Relaxed structures: I-42d ZnSnAs2(101) on P-3m1 MgBr2(0001)

4 cells of ZnSnAs2(101) on 12 of MgBr2(0001), with [010] along [1-210]; the film is strained by +1.2% and −2.0% in the plane and +0.6% along its normal. The learned potential PET-MAD placed the film on the substrate, for up to three pairs of terminations. DFT then relaxed up to 6 Å on each side of the interface, with the rest of the substrate held and the rest of the film rigid, and the same atoms of each slab alone.

The interface (80 As, 72 Br, 36 Mg, 40 Sn and 40 Zn atoms), relaxed in r2SCAN+rVV10:
268
Lattice="-5.7354 -9.9341 0 11.4709 -6.6227 0 0 0 60.48" pbc="T T F"
Br 3.826 -15.452 7.779
Br -1.91 -12.14 7.779
Br 1.914 -12.14 7.779
Br 5.737 -12.14 7.779
Br -3.821 -8.829 7.779
Br 0.002 -8.829 7.779
Br 3.826 -8.829 7.779
Br 7.649 -8.829 7.779
Br -1.91 -5.518 7.779
Br 1.914 -5.518 7.779
Br 5.737 -5.518 7.779
Br 0.002 -2.206 7.779
Mg 0 -13.243 9.282
Mg 3.824 -13.243 9.282
Mg -5.735 -9.932 9.282
Mg -1.912 -9.932 9.282
Mg 1.912 -9.932 9.282
Mg 5.736 -9.932 9.282
Mg -3.823 -6.62 9.282
Mg 0 -6.62 9.282
Mg 3.824 -6.62 9.282
Mg 7.647 -6.62 9.282
Mg -1.912 -3.309 9.282
Mg 1.912 -3.309 9.282
Br 1.914 -14.348 10.777
Br 5.738 -14.348 10.777
Br -3.821 -11.037 10.777
Br 0.002 -11.036 10.777
Br 3.826 -11.037 10.777
Br 7.65 -11.036 10.777
Br -1.909 -7.725 10.777
Br 1.914 -7.725 10.777
Br 5.738 -7.725 10.777
Br 9.562 -7.725 10.777
Br 0.003 -4.414 10.777
Br 3.826 -4.414 10.777
Br 1.912 -12.142 14.037
Br 5.735 -12.142 14.037
Br -3.824 -8.83 14.037
Br 0 -8.83 14.037
Br 3.824 -8.83 14.037
Br 7.647 -8.83 14.037
Br -1.912 -5.519 14.037
Br 1.912 -5.519 14.037
Br 5.735 -5.519 14.037
Br 9.559 -5.519 14.037
Br 0 -2.208 14.037
Br 3.824 -2.208 14.037
Mg 3.824 -13.245 15.535
Mg -1.912 -9.934 15.535
Mg 1.912 -9.934 15.535
Mg 5.735 -9.934 15.535
Mg -3.824 -6.623 15.535
Mg 0 -6.623 15.535
Mg 3.824 -6.623 15.535
Mg 7.647 -6.623 15.535
Mg -1.912 -3.311 15.535
Mg 1.912 -3.311 15.535
Mg 5.735 -3.311 15.535
Mg 0 0 15.535
Br 5.735 -14.349 17.032
Br 0 -11.038 17.032
Br 3.824 -11.038 17.032
Br 7.647 -11.038 17.032
Br -1.912 -7.726 17.032
Br 1.912 -7.726 17.032
Br 5.735 -7.726 17.032
Br 9.559 -7.726 17.032
Br 0 -4.415 17.032
Br 3.824 -4.415 17.032
Br 7.647 -4.415 17.032
Br 1.912 -1.104 17.032
Br -3.852 -8.819 20.229
Br 7.599 -8.799 20.218
Br -1.922 -5.524 20.248
Br -0.018 -2.205 20.226
Br 3.848 -2.228 20.226
Br 3.797 -15.435 20.274
Br 1.897 -12.137 20.298
Br 5.692 -12.146 20.258
Br 0.016 -8.828 20.256
Br 3.782 -8.813 20.286
Br 1.898 -5.535 20.271
Br 5.707 -5.512 20.293
Mg 7.622 -13.247 21.742
Mg -1.907 -9.936 21.691
Mg 5.693 -9.915 21.73
Mg 9.521 -9.912 21.692
Mg 11.448 -6.619 21.741
Mg 1.916 -3.318 21.708
Mg 3.804 -13.239 21.8
Mg 1.893 -9.936 21.813
Mg -0.023 -6.627 21.773
Mg 3.802 -6.614 21.814
Mg 7.616 -6.618 21.768
Mg 5.723 -3.308 21.801
Br -3.794 -11.053 23.154
Br 7.601 -10.996 23.17
Br -1.937 -7.757 23.228
Br 9.52 -7.738 23.221
Br -0.023 -4.384 23.238
Br 5.734 -14.355 23.281
Br -0.032 -11.029 23.286
Br 3.814 -11.031 23.296
Br 1.876 -7.713 23.307
Br 5.714 -7.728 23.291
Br 3.792 -4.4 23.289
Br 7.632 -4.417 23.301
As -2.663 -5.541 26.102
As 0.185 -0.516 26.12
Zn -0.489 -4.876 26.534
Zn -3.38 -9.815 26.603
Zn 7.969 -10.253 27.326
As 5.527 -10.165 27.289
As 8.384 -5.188 27.303
Zn 5.084 -15.183 27.363
As -1.26 -9.199 27.395
As 1.601 -4.22 27.382
Sn -2.465 -6.998 28.232
Sn 0.377 -2.026 28.218
Sn 1.712 -13.117 28.636
As 2.039 -8.208 28.597
Sn 4.59 -8.154 28.62
As 4.899 -3.245 28.602
As 6.486 -13.988 28.915
As 9.336 -9.034 28.901
Sn 5.548 -11.636 29.485
Sn -1.597 -10.798 29.473
Sn 8.41 -6.677 29.484
Sn 1.276 -5.822 29.463
As 3.065 -11.746 30.335
As 5.928 -6.785 30.331
As -1.212 -6.032 30.314
As 1.644 -1.071 30.305
Zn 2.084 -9.499 30.752
Zn 4.952 -4.537 30.755
Zn -5.072 -8.831 30.861
Zn -2.204 -3.862 30.859
As 4.025 -15.551 31.471
As 6.895 -10.58 31.474
As -0.256 -9.746 31.466
As 2.612 -4.778 31.465
Zn 2.969 -13.432 32.132
Zn 5.837 -8.465 32.132
Zn -1.333 -7.638 32.132
Zn 1.535 -2.671 32.132
As 3.459 -8.756 32.675
As -3.711 -7.928 32.675
As 6.326 -3.789 32.675
As -0.843 -2.961 32.675
Sn 6.705 -12.281 33.447
Sn -0.464 -11.453 33.447
Sn 9.573 -7.314 33.447
Sn 2.404 -6.486 33.447
As 4.2 -12.668 34.109
As 7.068 -7.701 34.109
As -0.102 -6.873 34.109
As 2.766 -1.906 34.109
Sn 3.268 -10.306 34.77
Sn -3.901 -9.478 34.77
Sn 6.136 -5.339 34.77
Sn -1.034 -4.511 34.77
As 7.945 -11.335 35.543
As 0.776 -10.507 35.543
As 10.813 -6.368 35.543
As 3.643 -5.54 35.543
Zn 4.123 -14.108 36.091
Zn 6.991 -9.141 36.091
Zn -0.179 -8.313 36.091
Zn 2.689 -3.346 36.091
As 1.756 -14.213 36.742
As 4.624 -9.246 36.742
As -2.546 -8.418 36.742
As 0.322 -3.451 36.742
Zn 0.677 -12.109 37.397
Zn 3.545 -7.142 37.397
Zn -3.625 -6.314 37.397
Zn -0.757 -1.347 37.397
As 5.468 -13.228 37.941
As 8.336 -8.261 37.941
As 1.167 -7.433 37.941
As 4.035 -2.466 37.941
Sn 4.414 -10.958 38.712
Sn -2.756 -10.13 38.712
Sn 7.281 -5.991 38.712
Sn 0.112 -5.163 38.712
As 1.908 -11.345 39.374
As 4.776 -6.378 39.374
As -2.393 -5.55 39.374
As 0.474 -0.583 39.374
Sn 5.278 -14.777 40.036
Sn 8.146 -9.81 40.036
Sn 0.976 -8.983 40.036
Sn 3.844 -4.016 40.036
As 5.653 -10.012 40.808
As -1.516 -9.184 40.808
As 8.521 -5.045 40.808
As 1.351 -4.217 40.808
Zn 1.831 -12.784 41.356
Zn 4.699 -7.817 41.356
Zn -2.47 -6.99 41.356
Zn 0.397 -2.023 41.356
As 6.633 -13.717 42.007
As -0.536 -12.889 42.007
As 9.501 -8.75 42.007
As 2.332 -7.922 42.007
Zn 5.554 -11.614 42.663
Zn -1.615 -10.786 42.663
Zn 8.422 -6.647 42.663
Zn 1.253 -5.819 42.663
As 3.177 -11.905 43.206
As 6.044 -6.938 43.206
As -1.125 -6.11 43.206
As 1.743 -1.143 43.206
Sn 2.122 -9.635 43.977
Sn -5.047 -8.807 43.977
Sn 4.99 -4.668 43.977
Sn -2.18 -3.84 43.977
As 6.786 -10.849 44.64
As -0.384 -10.022 44.64
As 9.653 -5.882 44.64
As 2.484 -5.055 44.64
Sn 2.986 -13.454 45.301
Sn 5.854 -8.487 45.301
Sn -1.316 -7.659 45.301
Sn 1.552 -2.692 45.301
As 3.361 -8.689 46.073
As -3.808 -7.861 46.073
As 6.229 -3.722 46.073
As -0.94 -2.894 46.073
Zn 6.709 -12.289 46.622
Zn -0.461 -11.461 46.622
Zn 9.576 -7.322 46.622
Zn 2.407 -6.494 46.622
As 4.351 -12.419 47.27
As -2.812 -11.58 47.273
As 7.218 -7.452 47.27
As 0.055 -6.613 47.273
Zn 3.247 -10.316 47.892
Zn 6.115 -5.349 47.892
Zn -3.769 -9.44 47.978
Zn -0.901 -4.473 47.978
As 8.135 -11.363 48.392
As 0.877 -10.568 48.442
As 11.003 -6.396 48.392
As 3.745 -5.601 48.442
Sn 4.118 -14.128 49.264
Sn 6.986 -9.161 49.264
Sn -0.184 -8.297 49.278
Sn 2.684 -3.33 49.278
As 4.479 -9.535 49.844
As 7.347 -4.568 49.844
Sn 7.626 -13.196 50.117
As -2.639 -8.822 50.115
Sn 10.494 -8.229 50.117
As 0.229 -3.855 50.115
Sn 0.704 -12.125 50.561
Sn 3.572 -7.158 50.561
As 5.415 -13.401 51.436
As -1.816 -12.186 51.354
Zn 4.116 -11.323 51.446
As 8.282 -8.434 51.436
As 1.051 -7.219 51.354
Zn 6.984 -6.356 51.446
Zn 1.55 -9.356 52.171
Zn 4.418 -4.389 52.171
As 2.064 -11.544 52.716
As 4.932 -6.577 52.716

The strained slab of I-42d ZnSnAs2(101) alone (80 As, 40 Sn and 40 Zn atoms), relaxed in r2SCAN+rVV10:
160
Lattice="-5.7354 -9.9341 0 11.4709 -6.6227 0 0 0 40.32" pbc="T T F"
As -2.659 -5.51 6.803
As 0.209 -0.544 6.803
Zn -3.376 -9.832 7.358
Zn -0.509 -4.866 7.358
Zn 5.11 -15.227 8.102
Zn 7.977 -10.259 8.102
As 5.532 -10.169 8.109
As 8.4 -5.203 8.109
As -1.275 -9.194 8.181
As 1.593 -4.227 8.181
Sn -2.486 -6.979 8.961
Sn 0.381 -2.012 8.961
Sn 1.724 -13.132 9.442
As 2.042 -8.207 9.399
Sn 4.592 -8.165 9.442
As 4.909 -3.24 9.399
As 6.481 -14.002 9.679
As 9.348 -9.035 9.679
Sn 5.548 -11.653 10.283
Sn -1.601 -10.792 10.261
Sn 8.416 -6.686 10.284
Sn 1.266 -5.825 10.261
As 3.066 -11.747 11.133
As 5.934 -6.779 11.133
As -1.231 -6.046 11.075
As 1.637 -1.079 11.075
Zn 2.08 -9.501 11.545
Zn 4.948 -4.534 11.545
Zn -5.061 -8.835 11.638
Zn -2.193 -3.868 11.638
As 4.036 -15.553 12.261
As 6.903 -10.587 12.261
As -0.258 -9.749 12.256
As 2.61 -4.782 12.256
Zn 2.97 -13.438 12.918
Zn 5.838 -8.471 12.918
Zn -1.332 -7.643 12.918
Zn 1.536 -2.676 12.918
As 3.46 -8.761 13.461
As -3.71 -7.934 13.461
As 6.327 -3.794 13.461
As -0.842 -2.967 13.461
Sn 6.706 -12.287 14.232
Sn -0.463 -11.459 14.232
Sn 9.574 -7.319 14.232
Sn 2.405 -6.492 14.232
As 4.201 -12.673 14.895
As 7.069 -7.706 14.895
As -0.101 -6.878 14.895
As 2.767 -1.911 14.895
Sn 3.269 -10.311 15.556
Sn -3.9 -9.483 15.556
Sn 6.137 -5.344 15.556
Sn -1.033 -4.516 15.556
As 7.946 -11.341 16.328
As 0.777 -10.513 16.328
As 10.814 -6.373 16.328
As 3.644 -5.546 16.328
Zn 4.124 -14.113 16.877
Zn 6.992 -9.146 16.877
Zn -0.178 -8.318 16.877
Zn 2.69 -3.351 16.877
As 1.757 -14.218 17.527
As 4.625 -9.251 17.527
As -2.545 -8.423 17.527
As 0.323 -3.456 17.527
Zn 0.678 -12.115 18.183
Zn 3.546 -7.148 18.183
Zn -3.624 -6.32 18.183
Zn -0.756 -1.353 18.183
As 5.469 -13.233 18.726
As 8.337 -8.266 18.726
As 1.168 -7.438 18.726
As 4.036 -2.471 18.726
Sn 4.415 -10.963 19.497
Sn -2.755 -10.136 19.497
Sn 7.282 -5.996 19.497
Sn 0.113 -5.168 19.497
As 1.909 -11.35 20.16
As 4.777 -6.383 20.16
As -2.392 -5.555 20.16
As 0.475 -0.588 20.16
Sn 5.279 -14.783 20.821
Sn 8.147 -9.816 20.821
Sn 0.977 -8.988 20.821
Sn 3.845 -4.021 20.821
As 5.654 -10.017 21.594
As -1.515 -9.19 21.594
As 8.522 -5.05 21.594
As 1.353 -4.223 21.594
Zn 1.832 -12.79 22.142
Zn 4.7 -7.823 22.142
Zn -2.469 -6.995 22.142
Zn 0.398 -2.028 22.142
As 6.634 -13.723 22.793
As -0.535 -12.895 22.793
As 9.502 -8.756 22.793
As 2.333 -7.928 22.793
Zn 5.556 -11.619 23.448
Zn -1.614 -10.791 23.448
Zn 8.423 -6.652 23.448
Zn 1.254 -5.824 23.448
As 3.178 -11.91 23.992
As 6.045 -6.943 23.992
As -1.124 -6.115 23.992
As 1.744 -1.148 23.992
Sn 2.123 -9.64 24.763
Sn -5.046 -8.812 24.763
Sn 4.991 -4.673 24.763
Sn -2.179 -3.845 24.763
As 6.787 -10.855 25.425
As -0.383 -10.027 25.425
As 9.655 -5.888 25.425
As 2.485 -5.06 25.425
Sn 2.987 -13.46 26.087
Sn 5.855 -8.493 26.087
Sn -1.315 -7.665 26.087
Sn 1.553 -2.698 26.087
As 3.362 -8.694 26.859
As -3.807 -7.866 26.859
As 6.23 -3.727 26.859
As -0.939 -2.899 26.859
Zn 6.71 -12.294 27.408
Zn -0.46 -11.467 27.408
Zn 9.578 -7.327 27.408
Zn 2.408 -6.5 27.408
As 4.352 -12.425 28.055
As -2.811 -11.586 28.058
As 7.219 -7.457 28.055
As 0.056 -6.619 28.058
Zn 3.248 -10.321 28.678
Zn 6.116 -5.354 28.678
Zn -3.768 -9.445 28.764
Zn -0.9 -4.478 28.764
As 8.136 -11.368 29.178
As 0.878 -10.573 29.227
As 11.004 -6.401 29.178
As 3.746 -5.606 29.227
Sn 4.119 -14.134 30.05
Sn 6.987 -9.167 30.05
Sn -0.183 -8.302 30.064
Sn 2.685 -3.335 30.064
As 4.48 -9.54 30.63
As 7.348 -4.573 30.63
Sn 7.627 -13.201 30.902
As -2.638 -8.827 30.9
Sn 10.495 -8.234 30.902
As 0.23 -3.86 30.9
Sn 0.705 -12.13 31.347
Sn 3.573 -7.163 31.347
As -1.815 -12.191 32.139
As 1.052 -7.224 32.139
As 5.416 -13.406 32.222
Zn 4.117 -11.328 32.232
As 8.283 -8.439 32.222
Zn 6.985 -6.361 32.232
Zn 1.551 -9.361 32.957
Zn 4.419 -4.394 32.957
As 2.065 -11.549 33.502
As 4.933 -6.582 33.502
